Relaxed structures from a DFT study of these cases:
- a regular Si-Si bond with added H and Cl near the interface of SiO2 on Si(001) (model 2)
- a regular Si-Si bond near the interface of SiO2 on Si(001) (model 2)

They can include metastable forms and reference structures, such as a clean host or a free molecule. Learned potentials proposed many of the starting structures, and made any amorphous part.

A periodic cell (ClH7O84Si167), relaxed in HSE06:
259
Lattice="12.1738 0 0 0 12.1738 0 0.0833 -0.0539 29.9199" pbc="T T T"
H 12.091 8.155 0.073
Si 9.043 6.938 0.22
Si 7.029 10.745 0.55
Si 4.105 5.241 0.678
O 7.828 7.917 0.681
Si 0.924 0.404 0.847
O 8.592 5.562 0.94
H 3.524 1.222 1.132
Si 10.055 3.006 1.122
O 3.863 6.785 1.082
Si 11.133 7.742 1.111
Si 4.91 1.751 1.233
Si 0.014 4.096 1.247
O 2.03 11.419 1.171
Si 10.901 11.638 1.284
O 2.966 9.085 1.904
Si 7.299 8.835 1.951
Si 6.139 0.042 2.224
Si 8.722 4.585 2.247
Si 1.118 2.329 2.318
Si 4.728 3.746 2.38
Si 3.525 7.638 2.43
Si 9.907 1.141 2.502
Si 12.029 6.062 2.487
Si 10.973 9.643 2.48
Si 2.498 10.548 2.471
Si 6.725 4.256 3.546
Si 5.572 7.991 3.517
Si 9.011 9.177 3.63
Si 4.342 11.48 3.621
Si 7.913 0.649 3.651
Si 2.947 2.989 3.688
Si 1.777 6.66 3.714
Si 10.252 5.447 3.838
Si 0.618 10.205 3.837
Si 11.632 1.802 3.889
Si 6.107 6.107 4.902
Si 3.66 1.143 4.98
Si 7.286 2.462 5.003
Si 4.919 9.698 5.024
Si 8.47 10.98 5.026
Si 2.368 4.817 5.055
Si 9.611 7.337 5.052
Si 0.027 12.089 5.132
Si 10.948 3.64 5.169
Si 1.198 8.409 5.173
Si 4.266 5.453 6.311
Si 1.872 0.541 6.416
Si 5.464 1.807 6.358
Si 9.09 3.013 6.435
Si 7.831 6.68 6.407
Si 11.476 7.865 6.433
Si 3.08 9.068 6.401
Si 6.684 10.338 6.41
Si 10.315 11.522 6.404
Si 0.596 4.247 6.491
Si 6.074 -0.013 7.741
Si 4.846 3.631 7.722
Si 3.648 7.243 7.742
Si 9.722 1.171 7.766
Si 1.224 2.37 7.772
Si 8.473 4.85 7.769
Si 12.114 6.065 7.815
Si 7.247 8.502 7.766
Si 10.909 9.705 7.773
Si 2.451 10.889 7.763
Si 7.906 0.552 9.107
Si 11.566 1.75 9.129
Si 3.03 3.006 9.126
Si 6.655 4.22 9.12
Si 1.8 6.688 9.118
Si 5.43 7.886 9.125
Si 9.082 9.082 9.109
Si 0.589 10.303 9.103
Si 4.258 11.537 9.101
Si 10.296 5.429 9.153
Si 3.629 1.15 10.48
Si 7.268 2.36 10.45
Si 10.927 3.575 10.472
Si 2.393 4.848 10.459
Si 6.057 6.067 10.467
Si 9.7 7.284 10.478
Si 1.179 8.507 10.496
Si 4.824 9.726 10.472
Si 8.502 10.899 10.473
Si 12.17 12.091 10.51
Si 5.458 1.736 11.823
Si 9.094 2.929 11.802
Si 0.566 4.238 11.823
Si 4.226 5.454 11.805
Si 7.88 6.692 11.82
Si 2.991 9.164 11.846
Si 6.655 10.336 11.803
Si 1.831 0.511 11.883
Si 11.511 7.894 11.855
Si 10.341 11.429 11.857
Si 1.227 2.399 13.127
Si 4.86 3.593 13.109
Si 8.481 4.802 13.072
Si 3.604 7.314 13.113
Si 9.672 1.065 13.156
Si 12.057 6.054 13.185
Si 7.297 8.563 13.159
Si 6.01 12.086 13.233
Si 10.945 9.651 13.34
Si 2.397 10.884 13.378
Si 11.561 1.693 14.375
Si 6.687 4.203 14.436
Si 1.76 6.714 14.419
Si 5.449 7.929 14.429
Si 3.078 2.981 14.473
Si 10.204 5.394 14.519
Si 7.851 0.468 14.564
Si 9.053 9.118 14.663
Si 4.264 11.47 14.739
Si 0.563 10.263 14.823
Si 10.905 3.472 15.686
Si 2.523 4.923 15.65
Si 6.162 6.111 15.684
Si 7.388 2.411 15.776
Si 9.127 7.058 15.836
Si 12.137 0.099 15.985
Si 3.675 1.249 15.961
Si 1.351 8.333 16.101
Si 4.955 9.555 16.073
Si 8.491 10.951 16.127
O 7.618 6.586 16.337
Si 0.569 4.31 16.799
Si 4.181 5.995 16.994
Si 9.316 2.533 17.142
H 9.842 7.288 17.093
Si 10.096 0.24 17.203
Si 5.603 1.974 17.164
O 11.841 5.67 17.164
Si 1.787 0.845 17.309
Si 3.4 8.272 17.32
Si 6.787 9.948 17.53
Si 0.252 7.042 17.768
O 5.42 3.334 18.041
O 6.139 0.849 18.199
H 2.156 11.878 18.183
Si 1.49 2.941 18.442
O 9.1 3.282 18.608
Si 4.307 4.352 18.629
O 11.332 7.678 18.73
O 2.982 3.444 18.878
O 3.183 8.684 18.911
O 10.316 10.053 18.914
Si 6.061 11.622 18.983
Cl 1.629 6.137 19.067
Si 10.614 11.594 19.317
Si 7.27 8.413 19.381
O 6.309 7.086 19.469
O 8.848 7.998 19.573
Si 10.345 8.6 19.59
O 4.569 11.513 19.606
O 0.575 2.955 19.776
O 12.151 11.787 19.834
O 4.829 4.941 20.043
Si 8.944 3.127 20.216
O 7.103 11.632 20.224
O 8.01 1.861 20.543
Si 3.068 8.437 20.521
Si 5.399 6.342 20.609
H 6.902 9.207 20.571
O 9.686 12.001 20.583
O 2.386 0.047 20.83
O 10.389 2.843 20.866
Si 8.206 0.329 21.006
O 8.275 4.409 20.954
O 4.128 7.288 20.983
O 1.543 8.202 21.029
O 11.045 8.772 21.027
Si 3.756 11.364 20.987
Si 0.81 -0.013 21.183
Si 11.964 2.792 21.163
O 3.487 9.805 21.254
O 0.255 1.377 21.785
O 11.861 6.494 21.807
Si 0.117 8.047 21.776
O 6.337 5.939 21.874
O 0.119 3.939 22.229
O 4.631 11.872 22.236
Si 7.364 4.739 22.266
O 0.654 11.032 22.301
H 8.048 0.172 22.452
O 6.592 3.387 22.729
Si 12.043 5.36 22.928
O 0.15 8.711 23.257
O 8.257 5.191 23.545
Si 0.067 10.294 23.593
Si 4.638 0.066 23.801
O 1.171 5.789 23.754
O 10.726 10.816 23.809
O 4.975 1.632 23.868
O 10.805 5.369 23.951
Si 6.152 2.683 24.12
O 3.186 11.933 24.436
Si 9.445 4.824 24.59
O 5.75 11.431 24.63
O 7.387 1.91 24.837
O 9.613 3.219 24.759
O 8.234 10.676 24.818
O 0.976 10.603 24.897
O 3.245 5.192 25.042
O 5.573 6.418 24.952
O 6.346 8.916 24.969
O 5.568 3.823 25.087
Si 9.752 11.139 25.056
Si 1.664 5.397 25.222
O 9.695 0.578 25.258
Si 6.749 10.424 25.372
Si 8.882 1.963 25.463
Si 4.761 5.136 25.506
Si 2.41 11.031 25.518
O 0.97 3.981 25.638
Si 6.045 7.64 25.892
O 3.296 9.738 25.91
O 9.195 5.505 26.044
O 1.3 6.614 26.23
O 10.348 10.213 26.236
O 2.904 2.476 26.6
O 7.368 7.256 26.731
Si 1.369 2.922 26.802
O 0.45 1.566 26.858
O 4.861 7.951 26.943
O 2.181 11.806 26.913
O 8.805 2.258 27.046
O 6.668 10.563 27
O 4.757 5.192 27.122
H 3.613 2.669 27.218
Si 8.277 6.039 27.268
Si 3.727 9.025 27.305
O 12.031 8.508 27.512
Si 1.103 7.437 27.611
Si 11.151 9.886 27.587
Si 0.919 0.245 27.704
O 7.314 4.824 27.763
O 2.433 8.306 27.948
O 12.044 11.206 27.88
O 5.43 2.934 28.094
O 1.121 3.71 28.173
Si 5.781 4.523 28.158
O 5.5 0.308 28.286
O 4.415 10.076 28.34
Si 5.83 10.885 28.376
O 9.285 0.166 28.521
O 9.139 6.592 28.529
Si 8.882 1.733 28.554
O 0.928 6.293 28.762
O 10.017 9.804 28.765
Si 5.862 1.689 29.052
O 1.27 0.75 29.204
O 7.455 1.831 29.296
Si 1.303 4.799 29.327
O 9.874 2.65 29.434
O 5.486 5.125 29.619
Si 9.397 11.099 29.595
O 2.872 4.72 29.777
